Relaxed structures: amorphous Ge14Te64S22

A learned potential made each cell by melting and quenching, and DFT then relaxed it at 0 K.

A cell of the glass, with its volume free (14 Ge, 22 S and 64 Te atoms), relaxed in r2SCAN+rVV10:
100
Lattice="15.0601 0 0 0 15.0601 0 0 0 15.0601" pbc="T T T"
Te 10.564 4.701 0.01
Te 12.95 14.267 0.179
S 1.036 3.735 0.33
Te 6.426 14.732 0.339
Ge 0.549 8.884 0.413
Ge 3.233 4.077 0.505
Te 1.603 14.743 0.608
Te 6.475 8.842 1.151
Te 7.026 2.254 1.314
S 2.575 9.228 1.355
Te 9.339 9.553 1.643
Ge 3.381 7.171 1.87
Te 11.867 11.193 1.886
Te 9.999 13.399 1.93
Te 13.647 8.476 2.117
Te 3.75 12.202 2.174
Te 3.942 14.944 2.27
S 3.995 3.485 2.537
Te 13.923 0.209 2.632
Te 7.709 12.06 2.872
S 1.65 6.334 3.009
Te 5.495 7.434 3.317
Te 9.016 5.251 3.553
Te 11.394 0.823 3.786
Ge 2.4 4.382 3.795
Te 7.812 1.582 3.938
Te 11.754 5.192 3.98
S 0.47 3.32 4.093
Te 9.475 8.766 4.392
Te 14.674 12.18 4.387
Te 6.558 14.264 4.355
Te 0.387 9.504 4.53
Te 1.336 1.3 5.066
Te 10.713 11.096 5.314
Te 12.085 2.916 5.466
S 3.243 13.08 5.558
S 3.489 4.612 5.739
Te 7.903 5.228 6.101
Te 13.397 8.529 6.229
Te 6.229 10.218 6.195
Te 14.457 6.027 6.327
Te 4.181 8.322 6.309
Ge 2.862 2.674 6.655
S 14.749 12.676 6.756
S 4.749 1.524 6.924
Ge 4.576 12.009 7.076
Te 8.947 12.165 7.123
Te 12.088 14.84 7.056
Ge 1.844 12.924 7.291
Te 8.834 7.507 7.43
Te 9.495 0.451 7.84
Te 1.373 7.156 8.008
S 5.677 13.56 8.282
S 2.878 11.238 8.352
S 1.732 3.084 8.546
Te 9.83 3.186 8.471
Te 11.26 6.638 8.517
Ge 4.165 0.152 8.621
S 1.963 14.746 8.582
S 12.209 10.61 9.004
Te 4.378 8.139 9.096
Ge 2.447 5.097 9.228
Te 13.541 3.663 9.323
Te 5.033 5.467 9.357
Te 9.765 10.588 9.379
Te 13.291 14.617 9.585
Te 6.904 2.324 9.788
Te 6.734 11.009 10.348
Ge 13.014 12.125 10.438
S 0.135 11.64 10.776
Te 10.19 14.084 10.758
Te 4.475 1.335 10.858
Te 11.19 2.986 10.855
Te 10.403 6.302 11.13
Ge 15.005 3.922 11.439
S 1.801 5.154 11.403
S 14.101 8.27 11.43
Te 7.551 13.553 11.495
Te 0.593 1.447 12.079
Te 2.976 9.62 12.086
Te 10.021 8.867 12.183
Ge 0.382 9.912 12.18
Te 8.348 1.998 12.291
Te 7.288 9.224 12.371
Te 7.151 4.541 12.558
Te 11.604 12.44 12.627
Te 3.401 12.267 12.704
S 13.602 4.781 12.983
Ge 13.98 6.963 13.271
Te 12.561 1.574 13.93
S 3.932 2.554 14.117
S 0.919 7.087 14.242
Ge 1.764 1.887 14.325
S 14.924 10.642 14.26
Te 8.769 13.389 14.326
Te 12.071 7.758 14.838
Te 5.119 11.857 14.823
Te 7.985 5.658 14.964
S 3.992 6.096 15.036
Te 9.928 1.912 15.055

A cell of the glass, with its volume free (14 Ge, 22 S and 64 Te atoms), relaxed in r2SCAN+rVV10:
100
Lattice="15.0043 0 0 0 15.0043 0 0 0 15.0043" pbc="T T T"
Te 1.157 5.144 0.094
Te 13.01 10.911 0.08
Te 4.123 14.579 0.077
Te 6.407 9.173 0.218
Te 10.853 4.656 0.44
Te 10.736 9.275 0.547
Te 7.721 13.004 0.538
Te 14.787 14.195 0.82
Te 1.796 1.17 0.929
Te 3.908 3.799 1.319
Te 14.619 3.299 1.555
Te 8.036 5.577 1.581
Te 10.033 13.671 1.779
Te 6.429 2.764 1.992
Te 1.088 7.206 2.032
Te 12.571 7.479 1.996
Te 10.607 2.531 2.32
Te 7.847 8.364 2.402
Ge 13.397 9.908 2.464
Te 3.798 7.263 2.68
Te 5.646 0.154 2.841
Te 0.965 10.155 3.234
Te 5.052 11.95 3.215
Te 7.769 11.455 3.464
Te 14.679 13.663 3.5
S 12.037 11.05 3.88
Te 1.855 3.172 4.132
Te 9.746 4.15 4.421
Te 7.811 0.48 4.725
Te 14.185 1.503 4.792
Te 12.1 5.48 4.93
Te 11.808 14.942 5.103
Te 2.45 14.345 5.232
Te 3.864 6.32 5.291
Te 9.733 8.071 5.58
Ge 11.796 9.667 5.607
Te 1.157 5.363 5.678
Ge 0.265 9.84 5.716
Te 3.748 11.892 5.821
S 13.584 8.366 5.895
Te 4.585 3.285 5.953
Te 7.967 10.387 6.156
Te 5.543 9.202 6.301
S 14.802 11.945 6.257
Te 13.579 3.736 6.58
Te 6.644 14.183 6.788
Te 10.485 1.491 6.972
Te 7.138 3.718 7.004
S 1.792 8.872 7.013
Te 4.271 0.574 7.157
S 11.381 11.021 7.339
Ge 13.407 11.742 7.971
S 3.59 6.256 8.587
S 2.807 12.014 8.577
Te 1.503 2.769 8.688
S 9.621 13.326 8.708
Ge 1.582 10.235 8.839
Ge 11.182 14.919 8.948
Te 14.45 6.474 8.993
S 7.438 7.225 9.014
Te 13.626 14.088 9.01
S 11.081 7.957 9.188
Ge 7.24 4.993 9.257
Ge 1.719 5.282 9.417
S 14.387 10.351 9.406
Te 5.721 11.293 9.461
S 7.985 10.395 10.01
Te 7.329 1.378 10.073
S 9.313 4.658 10.112
Ge 9.348 6.9 10.123
Te 14.334 2.469 10.325
S 1.943 8.846 10.549
Ge 9.443 11.997 10.497
Ge 4.274 6.095 10.713
S 11.082 1.011 10.911
S 5.771 4.431 10.873
Ge 11.327 8.825 11.246
Te 5.17 0.245 11.286
S 11.377 11.077 11.275
Te 13.538 5.994 11.543
S 2.36 5.367 11.597
Te 1.81 14.269 11.583
Ge 9.082 0.435 11.713
S 5.237 7.864 11.674
Ge 3.591 9.402 11.953
Te 4.758 11.705 12.012
S 9.566 7.775 12.185
S 8.765 13.273 12.205
S 13.253 8.294 12.261
Te 0.299 12.163 12.456
Te 0.675 1.568 12.614
Te 5.123 1.709 13.676
Te 7.298 5.256 13.928
Te 9.023 1.578 14.021
Te 8.37 10.697 14.039
Te 12.993 3.229 14.218
Te 2.488 8.921 14.239
Te 4.637 5.693 14.278
Te 1.604 11.534 14.847
Te 11.339 0.344 14.889

A cell of the glass, with its volume free (14 Ge, 22 S and 64 Te atoms), relaxed in r2SCAN+rVV10:
100
Lattice="14.9231 0 0 0 14.9231 0 0 0 14.9231" pbc="T T T"
Te 14.094 14.692 0.013
Te 9.918 11.452 0.075
Te 8.631 3.846 0.243
Te 4.968 12.866 0.184
Te 2.326 9.534 0.688
Te 8.323 14.366 0.685
Te 12.832 3.758 0.753
Te 14.211 11.935 0.772
Te 4.34 4.057 0.929
Te 1.683 4.831 1.066
Te 6.9 9.834 1.084
Te 7.078 1.855 1.406
Te 7.667 7.197 1.634
Te 3.285 14.832 1.694
Te 14.3 8.739 1.766
Te 10.543 4.505 2.168
Te 10.682 14.826 2.2
Te 13.884 1.094 2.464
Te 4.514 9.92 2.48
Te 11.058 11.247 2.602
Te 11.644 8.534 2.714
Te 1.484 2.162 2.884
Te 4.411 6.867 3.333
Te 0.056 12.72 3.489
Te 2.751 13.323 3.936
Ge 0.108 10.038 3.96
Te 9.936 1.708 4.109
Te 8.84 7.26 4.142
Te 8.373 11.625 4.145
S 0.625 6.411 4.213
Te 4.052 4.254 4.511
Te 6.349 0.092 4.735
S 2.216 9.757 4.694
Ge 2.482 7.512 4.915
Te 6.708 3.92 5.263
S 12.729 4.595 5.311
Te 5.94 12.394 5.483
S 13.786 9.311 5.675
S 12.055 12.7 5.659
Ge 14.709 5.408 5.99
S 13.177 1.117 6.108
Ge 10.121 11.666 6.109
Te 7.131 6.481 6.226
Te 9.034 0.151 6.265
S 10.525 9.487 6.595
S 1.076 3.716 6.688
Te 4.945 1.426 6.913
Ge 12.313 3.038 6.898
S 0.571 12.228 6.851
Ge 11.733 14.519 7.017
S 2.895 7.081 7.062
Ge 0.059 10.105 7.406
S 3.879 10.556 7.475
Te 9.74 3.228 7.567
S 7.162 9.402 7.649
Te 3.698 13.931 7.651
S 14.39 6.451 7.946
Ge 2.279 9.046 8.001
S 9.312 12.245 8.132
Ge 9.231 9.996 8.327
Te 1.517 0.572 8.541
Ge 0.206 4.422 8.616
Te 9.857 5.854 8.583
Ge 0.052 13.388 8.685
S 13.35 9.887 8.896
S 13.23 3.255 8.973
Ge 5.535 10.239 8.986
S 12.822 13.888 9.047
Te 6.893 1.404 9.577
Te 5.394 6.068 9.583
Te 4.389 2.37 10.007
Te 5.773 12.622 10.035
S 10.086 9.085 10.123
S 1.675 4.366 10.24
S 2.359 8.553 10.187
Ge 4.595 8.444 10.404
S 0.896 12.161 10.383
Te 10.31 0.34 10.686
Te 11.591 5.227 10.703
Ge 14.067 10.829 10.803
Te 7.552 5.845 11.324
Te 8.025 9.294 11.565
Te 14.424 1.033 11.651
Te 12.08 12.203 11.752
Te 3.072 14.811 11.835
Te 7.874 12.053 11.922
Te 7.947 0.763 12.13
Te 0.104 5.147 12.096
Te 11.874 1.932 12.32
S 14.588 9.422 12.395
Te 10.528 6.667 12.892
Te 5.193 9.061 12.884
Te 4.459 3.595 13.089
Te 3.051 12.28 13.243
Te 5.904 6.438 13.524
Te 0.541 2.84 13.599
Te 4.917 0.881 13.735
Te 12.46 10.308 13.749
Te 2.03 7.134 14.238
Te 12.927 6.245 14.289

A cell of the glass, with its volume free (14 Ge, 22 S and 64 Te atoms), relaxed in r2SCAN+rVV10:
100
Lattice="15.0313 0 0 0 15.0313 0 0 0 15.0313" pbc="T T T"
Te 9.679 5.159 0.239
S 6.651 10.964 0.168
Ge 11.147 13.689 0.21
Ge 3.893 4.602 0.298
S 3.394 9.453 0.295
Te 2.268 2.502 0.409
Te 6.307 3.685 0.369
Ge 2.729 7.35 0.522
Te 5.175 0.673 0.619
S 0.497 7.489 0.645
Te 3.701 13.195 0.63
S 6.67 7.645 0.788
S 0.101 11.655 0.797
Ge 13.09 10.783 0.883
Te 9.597 0.589 1.13
Te 13.074 2.987 1.159
Ge 5.423 9.454 1.242
Te 12.141 5.635 1.369
S 11.453 12.073 1.754
S 3.627 5.992 2.075
S 12.941 9.103 2.369
Te 0.862 3.043 2.737
Ge 0.015 8.361 2.667
Ge 0.641 11.845 2.977
Te 2.575 13.583 3.133
Te 9.124 3.647 3.323
S 4.862 9.97 3.325
S 1.463 9.829 3.528
Te 12.262 1.692 3.574
Te 6.947 5.212 3.564
Te 8.841 8.859 3.667
Te 8.859 14.199 3.669
Te 3.531 3.123 4.081
Te 7.482 1.457 4.247
Te 13.673 12.7 4.428
Te 14.976 6.668 4.648
Te 10.413 10.869 4.589
Ge 6.613 9.697 4.705
Te 2.645 7.303 5.127
Te 11.852 5.185 5.324
Te 14.404 2.022 5.419
Te 4.145 0.905 5.65
S 6.829 11.766 5.566
S 6.062 8.017 6.079
Te 3.263 4.945 6.329
Te 11.016 14.285 6.279
Te 6.659 4.436 6.482
Te 12.116 7.575 6.619
S 3.386 10.247 6.802
Te 14.442 11.674 6.882
Te 8.918 3.033 6.962
S 10.315 10.399 6.991
Te 1.499 13.499 7.021
Te 13.321 3.81 7.267
Ge 4.901 8.913 7.782
Ge 6.587 11.912 7.778
Te 9.616 7.369 7.908
Ge 10.163 12.437 7.928
Ge 3.21 11.982 8.206
S 4.955 13.395 8.159
Te 4.29 2.226 8.284
Te 12.981 14.712 8.316
Te 1.546 1.733 8.529
S 8.18 13.128 8.723
S 6.339 10.108 9.035
Te 9.862 4.875 9.059
Te 4.156 6.885 9.236
Te 11.641 1.821 9.411
Te 6.858 5.907 9.384
Te 0.856 4.152 9.641
Te 0.52 8.104 9.767
Te 7.633 1.9 9.905
Te 11.666 12.185 10.048
Te 13.097 7.063 10.123
Te 0.018 10.935 10.253
Te 2.729 11.239 10.643
Te 10.062 10.022 10.936
Te 4.118 3.708 11.013
Te 15.018 14.165 11.009
Te 9.575 0.464 11.259
Te 3.597 0.212 11.977
Te 5.587 13.421 12.041
Te 12.955 0.474 12.335
Te 1.047 3.48 12.338
Te 7.086 6.063 12.306
S 7.142 8.71 12.286
Te 6.491 2.944 12.364
Te 10.049 6.08 12.52
Te 13.333 3.689 12.76
Te 13.062 6.513 12.895
Ge 10.645 10.597 13.367
Te 1.624 13.883 13.422
Te 9.985 2.154 13.472
S 10.076 12.785 13.493
S 12.857 10.368 13.729
S 3.306 6.135 13.769
Te 7.142 14.43 14.236
Ge 7.633 9.111 14.384
S 9.819 9.195 14.885
Te 13.537 14.668 14.897

A cell of the glass, with its volume free (14 Ge, 22 S and 64 Te atoms), relaxed in r2SCAN+rVV10:
100
Lattice="15.126 0 0 0 15.126 0 0 0 15.126" pbc="T T T"
Te 3.969 4.75 0.078
Ge 10.406 14.649 0.062
Ge 15.001 3.529 0.283
S 6.973 6.933 0.413
Ge 8.962 7.945 0.466
S 8.806 13.17 0.523
S 8.158 10.011 0.657
Te 12.225 11.293 0.742
Ge 0.717 0.335 0.761
Ge 7.506 4.85 1.015
S 2.927 0.564 1.087
Te 3.214 8.159 1.124
Te 4.46 11.896 1.065
S 13.116 3.507 1.505
Te 13.953 8.297 1.533
S 10.816 0.701 1.918
Te 1.06 9.853 1.868
S 1.318 3.357 1.992
Te 5.48 3.765 2.232
Te 8.574 1.519 2.335
Te 9.672 4.59 2.42
Te 10.542 7.324 2.408
S 14.624 0.341 2.638
Te 5.819 13.514 2.86
Ge 14.559 2.572 2.961
Te 2.616 6.426 3.382
Te 14.194 12.164 3.446
Te 14.14 6.31 3.533
Te 5.498 9.952 4.59
Te 10.19 10.578 4.609
Te 1.652 12.346 4.559
Te 3.286 1.091 4.725
Te 5.112 6.58 4.687
Te 11.496 3.723 5.179
Te 4.79 12.602 5.269
Te 14.222 3.289 5.438
Te 0.679 7.464 5.392
Te 12.82 10.614 5.362
Te 2.371 3.515 5.496
Te 12.483 14.788 5.458
Te 7.641 3.682 5.602
Te 8.85 12.725 5.691
Te 10.248 1.261 5.776
Te 1.449 14.601 6.244
Te 8.142 6.341 6.252
Te 4.314 8.365 6.633
Te 5.579 0.71 6.68
Te 13.153 7.582 6.942
Te 5.554 3.266 7.558
S 7.754 9.462 7.64
Te 2.576 11.046 7.848
Ge 8.116 11.642 7.934
Te 12.39 13.585 7.94
Te 1.04 2.292 8.2
Te 13.698 5.224 8.405
Te 2.601 6.223 8.469
Te 11.112 4.274 8.623
S 6.257 12.667 8.718
Te 7.369 6.027 8.916
Te 13.686 9.658 8.862
Te 1.294 13.27 9.112
Te 8.296 0.822 9.534
Te 3.439 2.16 9.628
Ge 8.204 8.399 9.559
Te 12.461 0.517 9.749
S 9.418 12.108 9.696
Te 4.175 10.176 9.972
Te 2.02 8.371 10.194
S 10.33 8.612 10.244
Ge 7.759 13.535 10.189
Te 15.112 0.825 10.47
Te 13.862 7.557 10.825
Te 14.518 12.101 10.836
Te 3.465 4.744 11.002
Te 10.501 4.843 11.24
Te 6.311 1.982 11.335
S 7.228 8.932 11.513
Te 14.674 4.365 12
Ge 9.37 9.13 12.2
S 7.253 13.234 12.328
Te 12.232 3.165 12.531
Te 3.419 14.107 12.52
Te 1.008 10.613 12.588
S 9.943 11.218 12.706
Ge 5.876 14.945 12.733
Te 2.725 7.294 12.828
Te 13.774 9.215 13.036
Te 3.756 2.822 13.235
S 9.633 0.92 13.607
Te 4.236 9.473 13.602
S 10.179 7.684 13.713
S 7.697 3.82 14.142
S 15.113 1.639 14.199
S 15.106 5.372 14.174
Te 12.549 13.568 14.301
S 6.163 0.416 14.883
Ge 7.987 1.741 14.867
Ge 9.778 11.283 14.945
S 0.767 13.365 15.111
Ge 3.009 13.75 15.073

A cell of the glass, with its volume free (14 Ge, 22 S and 64 Te atoms), relaxed in r2SCAN+rVV10:
100
Lattice="14.9497 0 0 0 14.9497 0 0 0 14.9497" pbc="T T T"
Te 3.787 6.486 0.004
Te 7.776 3.898 0.201
Te 14.069 10.159 0.165
Te 7.243 14.389 0.234
Te 11.327 1.549 0.377
Te 0.164 4.128 0.392
Te 1.601 8.273 0.529
Te 12.534 7.799 0.631
Te 0.377 14.232 1.178
Te 10.6 5.471 1.403
Te 9.936 11.052 1.463
Te 12.538 12.179 1.564
Te 6.135 9.814 1.66
S 4.116 13.55 1.686
Te 0.279 6.507 2.168
Te 7.64 2.071 2.28
Te 12.437 3.341 2.297
Te 4.764 4.85 2.656
Ge 5.504 12.136 2.766
Ge 2.206 13.377 2.847
Te 7.713 13.511 2.888
Te 11.112 14.602 2.913
S 1.619 11.201 2.977
Te 2.723 3.041 3.089
Te 13.574 0.696 3.581
Te 10.317 6.403 4.097
S 3.422 8.315 4.116
Te 7.37 8.685 4.069
Te 6.734 3.732 4.349
Ge 2.999 10.477 4.557
Te 11.503 9.389 4.669
Te 12.91 5.61 4.76
Te 14.1 8.17 4.769
S 4.762 11.831 4.858
Te 4.26 1.387 5.078
Te 1.933 14.784 5.06
Te 1.207 4.301 5.19
Ge 5.243 8.038 5.4
Te 10.407 2.956 5.488
Te 13.116 11.573 5.452
Te 9.056 11.344 5.624
Te 8.596 0.843 5.75
S 5.09 5.902 6.121
Te 10.999 13.216 6.105
Te 12.674 1.596 6.373
S 1.807 10.617 6.42
S 5.127 9.319 7.241
Te 6.988 13.377 7.216
S 8.199 7.072 7.251
Te 1.17 2.711 7.444
S 2.108 7.119 7.372
Ge 2.944 9.158 7.692
S 11.347 7.19 7.833
Te 5.042 0.458 7.852
Ge 6.361 5.989 7.963
S 6.93 3.856 8.306
Te 8.979 0.113 8.444
S 14.33 9.08 8.446
Te 14.425 13.291 8.476
Te 11.195 2.63 8.672
S 14.196 5.429 8.782
Ge 9.48 7.084 9.069
Ge 1.366 6.077 9.24
Ge 13.111 7.337 9.172
Te 3.471 13.509 9.225
Te 2.829 3.923 9.342
S 2.77 10.054 9.702
S 11.749 11.12 9.702
S 5.617 7.029 9.755
S 9.093 8.992 10.187
Ge 0.757 9.206 10.193
Te 1.226 14.801 10.181
Te 6.143 11.204 10.33
Ge 7.558 4.18 10.442
Te 12.777 1.415 10.629
S 9.457 5.416 10.551
Ge 13.6 12.036 10.593
Te 8.405 12.818 10.851
Ge 11.126 9.442 11.024
S 1.257 7.237 11.148
S 12.433 7.631 11.284
Te 8.403 2.049 11.602
Te 5.508 5.298 11.637
S 14.901 10.566 11.723
Te 4.423 12.457 12.081
Te 10.873 14.637 12.179
Te 5.897 0.958 12.264
Te 13.773 3.291 12.604
Te 6.864 9.173 12.62
Te 13.341 13.477 12.792
Te 2.671 0.625 13.002
S 10.975 10.428 12.993
Te 11.244 3.76 13.527
Te 2.222 4.776 13.509
Te 8.84 12.515 13.695
Te 1.623 13.151 13.821
Te 5.331 3.141 13.986
Te 4.636 10.27 13.975
Te 8.342 7.523 14.452
Ge 10.426 9.051 14.728
